Relaxed structures: Ge/Ge0.875Sn0.125 on Si0.1875Ge0.8125(110)

Each layer is strained to the substrate's lattice, and an alloy is one quasirandom cell.

Bulk Ge0.875Sn0.125, strained in its (110) plane (28 Ge and 4 Sn atoms), relaxed in r2SCAN+rVV10:
32
Lattice="7.9323 0 0 0 11.218 0 0 0 8.279" pbc="T T T"
Ge 0.001 0.016 1.055
Ge 3.974 0.037 1.067
Ge 2 4.149 1.068
Ge 5.931 4.154 1.055
Ge 7.922 5.499 1.138
Ge 3.976 5.579 1.053
Ge 2.003 9.818 1.056
Ge 5.941 9.892 1.138
Ge 1.999 2.731 3.013
Ge 1.984 8.353 3.015
Ge 3.977 1.403 3.076
Ge 7.919 1.413 3.076
Ge 5.928 2.817 3.093
Ge 3.994 6.995 3.077
Ge 7.899 6.997 3.061
Ge 5.943 8.456 3.083
Ge 4.022 0.138 5.147
Ge 7.852 5.606 5.051
Ge 5.936 9.918 5.053
Ge 7.875 0.118 5.158
Sn 1.994 4.136 5.15
Ge 5.923 4.179 5.156
Ge 4.027 5.684 5.166
Sn 1.996 9.795 5.17
Sn 5.883 8.56 7.24
Ge 3.995 1.392 7.276
Ge 7.898 1.386 7.276
Ge 1.978 2.747 7.341
Ge 5.948 2.846 7.259
Sn 0.048 6.898 7.267
Ge 3.941 6.925 7.281
Ge 2.075 8.416 7.35

A superlattice of the two layers (120 Ge and 8 Sn atoms), relaxed in r2SCAN:
128
Lattice="7.9323 0 0 0 11.218 0 0 0 32.5944" pbc="T T T"
Ge 0.014 0.03 0.996
Ge 3.963 0.066 1.031
Ge 5.932 4.153 1.021
Ge 3.963 5.575 0.991
Ge 2.008 9.831 1.021
Ge 2.004 4.129 1.055
Ge 0.006 5.493 1.116
Ge 5.94 9.913 1.146
Ge 0.022 1.401 3.024
Ge 5.944 2.775 3.034
Ge 0.011 6.995 3.037
Ge 3.962 6.995 2.996
Ge 1.988 8.421 3.021
Ge 5.952 8.399 3.048
Ge 3.953 1.395 3.069
Ge 1.997 2.807 3.089
Ge 5.956 4.201 5.024
Ge 3.974 5.617 5.024
Ge 1.983 9.791 5.043
Ge 0.003 11.207 5.025
Ge 3.971 11.19 5.048
Ge 1.984 4.22 5.064
Ge 0 5.623 5.057
Ge 5.957 9.785 5.057
Ge 0.002 1.39 7.034
Ge 3.97 1.388 7.042
Ge 1.987 2.802 7.048
Ge 5.952 2.804 7.035
Ge 3.973 7.001 7.043
Ge 0 7 7.065
Ge 1.985 8.405 7.051
Ge 5.954 8.411 7.066
Ge 0.002 0.001 9.05
Ge 5.95 4.191 9.049
Ge 3.968 0.001 9.054
Ge 1.986 4.192 9.053
Ge 0.001 5.6 9.06
Ge 3.969 5.604 9.05
Ge 1.986 9.806 9.05
Ge 5.951 9.81 9.06
Ge 0 1.393 11.061
Ge 3.967 1.392 11.061
Ge 1.985 2.799 11.053
Ge 5.949 2.802 11.061
Ge 3.969 6.999 11.061
Ge 7.931 7 11.059
Ge 1.983 8.41 11.055
Ge 5.95 8.414 11.06
Ge 0.001 0.002 13.073
Ge 3.963 0.001 13.068
Ge 1.983 4.193 13.05
Ge 5.948 4.191 13.073
Ge 0 5.601 13.058
Ge 3.964 5.605 13.072
Ge 1.982 9.807 13.056
Ge 5.948 9.812 13.06
Ge 5.949 8.399 15.046
Ge 0.005 1.391 15.09
Ge 3.955 1.391 15.081
Ge 1.981 2.817 15.06
Ge 5.946 2.79 15.08
Ge 0.002 7.001 15.054
Ge 3.959 7.003 15.082
Ge 1.978 8.419 15.061
Ge 5.948 9.791 17.038
Ge 1.978 4.227 17.05
Ge 5.947 4.202 17.074
Ge 3.979 5.617 17.1
Ge 7.913 5.62 17.06
Ge 1.975 9.798 17.075
Ge 3.974 11.191 17.075
Ge 7.915 11.207 17.1
Ge 3.988 1.406 19.048
Ge 1.987 2.737 18.962
Ge 1.98 8.349 19.039
Ge 7.902 1.413 19.094
Ge 5.933 2.847 19.102
Ge 3.998 7.005 19.124
Ge 7.889 7.01 19.064
Ge 5.94 8.473 19.08
Ge 7.856 5.592 21.036
Ge 5.928 9.949 21.039
Ge 4.014 0.172 21.144
Sn 1.997 4.115 21.131
Ge 7.874 0.135 21.178
Ge 5.919 4.178 21.176
Ge 4.021 5.679 21.191
Sn 1.996 9.814 21.175
Sn 0.047 6.901 23.248
Sn 5.882 8.569 23.221
Ge 3.993 1.402 23.284
Ge 7.898 1.395 23.293
Ge 1.976 2.757 23.345
Ge 5.948 2.851 23.275
Ge 3.938 6.934 23.291
Ge 2.072 8.425 23.351
Ge 3.973 0.038 25.346
Ge 7.931 0.021 25.341
Ge 1.998 4.164 25.349
Ge 5.93 4.165 25.342
Ge 3.976 5.59 25.338
Ge 2 9.823 25.339
Ge 7.92 5.516 25.414
Ge 5.941 9.89 25.413
Ge 1.999 2.746 27.3
Ge 7.901 7.005 27.344
Ge 1.984 8.363 27.301
Ge 3.975 1.408 27.355
Ge 7.921 1.42 27.357
Ge 5.928 2.821 27.374
Ge 3.992 7.003 27.357
Ge 5.943 8.461 27.366
Ge 7.852 5.617 29.339
Ge 5.935 9.92 29.341
Ge 4.02 0.14 29.425
Ge 7.875 0.119 29.432
Sn 1.994 4.145 29.449
Ge 5.924 4.188 29.43
Ge 4.029 5.693 29.44
Sn 1.995 9.795 29.464
Ge 4.005 1.399 31.547
Ge 7.893 1.392 31.538
Ge 5.952 2.862 31.53
Ge 1.98 2.739 31.634
Sn 0.039 6.903 31.563
Ge 3.95 6.931 31.551
Ge 2.076 8.41 31.644
Sn 5.881 8.585 31.55
